Relaxed structures from a DFT study of these cases:
- Co (P63/mmc)
- pseudomorphic Co on Ir(100)

They can include metastable forms and reference structures, such as a clean host or a free molecule. Learned potentials proposed many of the starting structures, and made any amorphous part.

Whole layers (CoIr9, net moment 2.3 μB), relaxed in r2SCAN+rVV10 with the first 2 atoms held:
10
Lattice="2.7111 0 0 0 2.7111 0 0 0 37.3" pbc="T T F"
Ir 0 0 2
Ir 1.355 1.355 3.917
Ir 0 0 5.828
Ir 1.355 1.355 7.758
Ir 0 0 9.668
Ir 1.355 1.355 11.58
Ir 0 0 13.506
Ir 1.355 1.355 15.421
Ir 0 0 17.334
Co 1.355 1.355 19.041

Whole layers (CoIr9, net moment 1.8 μB), relaxed in PBEsol with the first 2 atoms held:
10
Lattice="2.7085 0 0 0 2.7085 0 0 0 37.2649" pbc="T T F"
Ir 0 0 1.998
Ir 1.354 1.354 3.913
Ir 0 0 5.821
Ir 1.354 1.354 7.749
Ir 0 0 9.659
Ir 1.354 1.354 11.569
Ir 0 0 13.49
Ir 1.354 1.354 15.4
Ir 0 0 17.337
Co 1.354 1.354 18.936

Whole layers (CoIr9, net moment 1.8 μB), relaxed in rev-vdW-DF2 with the first 2 atoms held:
10
Lattice="2.7288 0 0 0 2.7288 0 0 0 37.5443" pbc="T T F"
Ir 0 0 2.013
Ir 1.364 1.364 3.943
Ir 0 0 5.864
Ir 1.364 1.364 7.806
Ir 0 0 9.731
Ir 1.364 1.364 11.655
Ir 0 0 13.591
Ir 1.364 1.364 15.514
Ir 0 0 17.465
Co 1.364 1.364 19.088

Whole layers (CoIr9, net moment 2 μB), relaxed in RPBE with the first 2 atoms held:
10
Lattice="2.7481 0 0 0 2.7481 0 0 0 37.8099" pbc="T T F"
Ir 0 0 2.027
Ir 1.374 1.374 3.97
Ir 0 0 5.905
Ir 1.374 1.374 7.861
Ir 0 0 9.798
Ir 1.374 1.374 11.737
Ir 0 0 13.687
Ir 1.374 1.374 15.623
Ir 0 0 17.585
Co 1.374 1.374 19.242

Whole layers (Co2Ir9, net moment 4.2 μB), relaxed in r2SCAN+rVV10 with the first 2 atoms held:
11
Lattice="2.7111 0 0 0 2.7111 0 0 0 37.3" pbc="T T F"
Ir 0 0 2
Ir 1.355 1.355 3.917
Ir 0 0 5.829
Ir 1.356 1.356 7.759
Ir 0.001 0.001 9.669
Ir 1.357 1.357 11.582
Ir 0.001 0.001 13.508
Ir 1.357 1.357 15.422
Ir 0.002 0.002 17.321
Co 1.357 1.357 19.113
Co 0.002 0.002 20.451

Whole layers (Co2Ir9, net moment 3.6 μB), relaxed in PBEsol with the first 2 atoms held:
11
Lattice="2.7085 0 0 0 2.7085 0 0 0 37.2649" pbc="T T F"
Ir 0 0 1.998
Ir 1.354 1.354 3.913
Ir 2.708 2.708 5.822
Ir 1.353 1.353 7.75
Ir 2.706 2.706 9.659
Ir 1.351 1.351 11.57
Ir 2.705 2.705 13.492
Ir 1.351 1.351 15.411
Ir 2.705 2.705 17.292
Co 1.351 1.351 19.094
Co 2.705 2.705 20.459

Whole layers (Co2Ir9, net moment 3.6 μB), relaxed in rev-vdW-DF2 with the first 2 atoms held:
11
Lattice="2.7288 0 0 0 2.7288 0 0 0 37.5443" pbc="T T F"
Ir 0 0 2.013
Ir 1.364 1.364 3.943
Ir 0 0 5.865
Ir 1.364 1.364 7.808
Ir 0 0 9.731
Ir 1.364 1.364 11.655
Ir 2.729 2.729 13.592
Ir 1.364 1.364 15.525
Ir 2.729 2.729 17.421
Co 1.364 1.364 19.242
Co 2.728 2.728 20.627

Whole layers (Co2Ir9, net moment 3.7 μB), relaxed in RPBE with the first 2 atoms held:
11
Lattice="2.7481 0 0 0 2.7481 0 0 0 37.8099" pbc="T T F"
Ir 0 0 2.027
Ir 1.374 1.374 3.97
Ir 0.001 0.001 5.905
Ir 1.375 1.375 7.863
Ir 0.002 0.002 9.799
Ir 1.376 1.376 11.737
Ir 0.003 0.003 13.688
Ir 1.377 1.377 15.635
Ir 0.003 0.003 17.543
Co 1.377 1.377 19.388
Co 0.003 0.003 20.828

Whole layers (Co3Ir9, net moment 6 μB), relaxed in r2SCAN+rVV10 with the first 2 atoms held:
12
Lattice="2.7111 0 0 0 2.7111 0 0 0 37.3" pbc="T T F"
Ir 0 0 2
Ir 1.355 1.355 3.917
Ir 2.709 2.709 5.829
Ir 1.352 1.352 7.759
Ir 2.706 2.706 9.669
Ir 1.35 1.35 11.582
Ir 2.704 2.704 13.508
Ir 1.348 1.348 15.421
Ir 2.703 2.703 17.329
Co 1.348 1.348 19.067
Co 2.703 2.703 20.556
Co 1.347 1.347 21.922

Whole layers (Co3Ir9, net moment 5.3 μB), relaxed in PBEsol with the first 2 atoms held:
12
Lattice="2.7085 0 0 0 2.7085 0 0 0 37.2649" pbc="T T F"
Ir 0 0 1.998
Ir 1.354 1.354 3.913
Ir 0.001 0.001 5.821
Ir 1.355 1.355 7.749
Ir 0.001 0.001 9.659
Ir 1.356 1.356 11.569
Ir 0.002 0.002 13.491
Ir 1.357 1.357 15.406
Ir 0.003 0.003 17.31
Co 1.357 1.357 19.024
Co 0.003 0.003 20.572
Co 1.357 1.357 21.905

Whole layers (Co3Ir9, net moment 5.3 μB), relaxed in rev-vdW-DF2 with the first 2 atoms held:
12
Lattice="2.7288 0 0 0 2.7288 0 0 0 37.5443" pbc="T T F"
Ir 0 0 2.013
Ir 1.364 1.364 3.943
Ir 0.001 0.001 5.864
Ir 1.366 1.366 7.807
Ir 0.002 0.002 9.731
Ir 1.367 1.367 11.655
Ir 0.003 0.003 13.591
Ir 1.368 1.368 15.52
Ir 0.004 0.004 17.439
Co 1.368 1.368 19.171
Co 0.004 0.004 20.736
Co 1.369 1.369 22.091

Whole layers (Co3Ir9, net moment 5.6 μB), relaxed in RPBE with the first 2 atoms held:
12
Lattice="2.7481 0 0 0 2.7481 0 0 0 37.8099" pbc="T T F"
Ir 0 0 2.027
Ir 1.374 1.374 3.97
Ir 2.748 2.748 5.905
Ir 1.373 1.373 7.862
Ir 2.747 2.747 9.799
Ir 1.372 1.372 11.737
Ir 2.746 2.746 13.687
Ir 1.371 1.371 15.63
Ir 2.745 2.745 17.561
Co 1.371 1.371 19.325
Co 2.744 2.744 20.93
Co 1.37 1.37 22.336

Whole layers (CoIr9, net moment 3.2 μB), relaxed in r2SCAN+rVV10 with the first 2 atoms held:
10
Lattice="2.7111 0 0 0 2.7111 0 0 0 37.3" pbc="T T F"
Ir 0 0 2
Ir 1.355 1.355 3.917
Ir 0 0 5.829
Ir 1.355 1.355 7.756
Ir 0 0 9.667
Ir 1.355 1.355 11.586
Ir 0 0 13.508
Ir 1.355 1.355 15.39
Co 0 0 17.23
Ir 1.355 1.355 18.874

Whole layers (CoIr9, net moment 1.4 μB), relaxed in PBEsol with the first 2 atoms held:
10
Lattice="2.7085 0 0 0 2.7085 0 0 0 37.2649" pbc="T T F"
Ir 0 0 1.998
Ir 1.354 1.354 3.913
Ir 0 0 5.821
Ir 1.354 1.354 7.748
Ir 0 0 9.658
Ir 1.354 1.354 11.571
Ir 0 0 13.489
Ir 1.354 1.354 15.385
Co 0 0 17.153
Ir 1.354 1.354 18.772

Whole layers (CoIr9, net moment 1.4 μB), relaxed in rev-vdW-DF2 with the first 2 atoms held:
10
Lattice="2.7288 0 0 0 2.7288 0 0 0 37.5443" pbc="T T F"
Ir 0 0 2.013
Ir 1.364 1.364 3.943
Ir 0 0 5.864
Ir 1.364 1.364 7.805
Ir 0 0 9.729
Ir 1.364 1.364 11.656
Ir 0 0 13.589
Ir 1.364 1.364 15.5
Co 0 0 17.284
Ir 1.364 1.364 18.921

Whole layers (CoIr9, net moment 2 μB), relaxed in RPBE with the first 2 atoms held:
10
Lattice="2.7481 0 0 0 2.7481 0 0 0 37.8099" pbc="T T F"
Ir 0 0 2.027
Ir 1.374 1.374 3.97
Ir 0 0 5.905
Ir 1.374 1.374 7.861
Ir 0 0 9.798
Ir 1.374 1.374 11.74
Ir 0 0 13.689
Ir 1.374 1.374 15.603
Co 0 0 17.438
Ir 1.374 1.374 19.103
